Relaxed structures from a DFT study of the reaction SiH4* → SiH3* + H* on Mo(110) precovered with 6.2 Br per nm²

They can include metastable forms and reference structures, such as a clean host or a free molecule. Learned potentials proposed many of the starting structures, and made any amorphous part.

A slab (Br7Mo64), relaxed in rev-vdW-DF2 with the first 32 atoms held:
71
Lattice="10.9074 0 0 -3.6358 10.2836 0 0 0 22.5" pbc="T T F"
Mo 0 0 6
Mo 2.727 0 6
Mo 5.454 0 6
Mo 8.181 0 6
Mo -0.909 2.571 6
Mo 1.818 2.571 6
Mo 4.545 2.571 6
Mo 7.272 2.571 6
Mo -1.818 5.142 6
Mo 0.909 5.142 6
Mo 3.636 5.142 6
Mo 6.363 5.142 6
Mo -2.727 7.713 6
Mo 0 7.713 6
Mo 2.727 7.713 6
Mo 5.454 7.713 6
Mo 0.909 1.285 8.226
Mo 3.636 1.285 8.226
Mo 6.363 1.285 8.226
Mo 9.089 1.285 8.226
Mo 0 3.856 8.226
Mo 2.727 3.856 8.226
Mo 5.454 3.856 8.226
Mo 8.181 3.856 8.226
Mo -0.909 6.427 8.226
Mo 1.818 6.427 8.226
Mo 4.545 6.427 8.226
Mo 7.272 6.427 8.226
Mo -1.818 8.998 8.226
Mo 0.909 8.998 8.226
Mo 3.636 8.998 8.226
Mo 6.363 8.998 8.226
Mo 6.377 5.132 10.409
Mo 8.169 7.713 10.45
Mo -0.001 0.002 10.482
Mo 5.456 0.003 10.475
Mo 8.165 0.01 10.452
Mo -0.895 2.561 10.471
Mo 1.815 2.572 10.482
Mo 4.54 2.582 10.45
Mo 7.287 2.572 10.471
Mo 3.626 5.149 10.48
Mo 9.093 5.127 10.471
Mo 0.894 5.154 10.452
Mo -0.002 7.71 10.475
Mo 2.739 7.704 10.454
Mo 5.444 7.72 10.48
Mo -0.894 10.273 10.451
Mo 4.634 6.364 12.54
Mo 0.952 8.968 12.546
Mo 0.968 1.244 12.571
Mo 6.339 1.322 12.562
Mo 2.662 3.885 12.571
Mo 8.108 3.908 12.562
Mo -0.951 6.438 12.562
Mo 6.315 9.05 12.57
Mo 3.64 1.296 12.738
Mo 9.095 1.281 12.742
Mo 5.462 3.819 12.659
Mo 0.005 3.853 12.742
Mo 1.815 6.421 12.739
Mo 7.31 6.433 12.659
Mo -1.826 8.991 12.737
Mo 3.64 9.003 12.737
Br 7.399 0.544 14.802
Br -0.145 2.031 14.784
Br 3.935 3.181 14.773
Br 0.135 5.698 14.801
Br 3.513 7.158 14.753
Br 7.402 8.084 14.774
Br -0.169 9.76 14.768
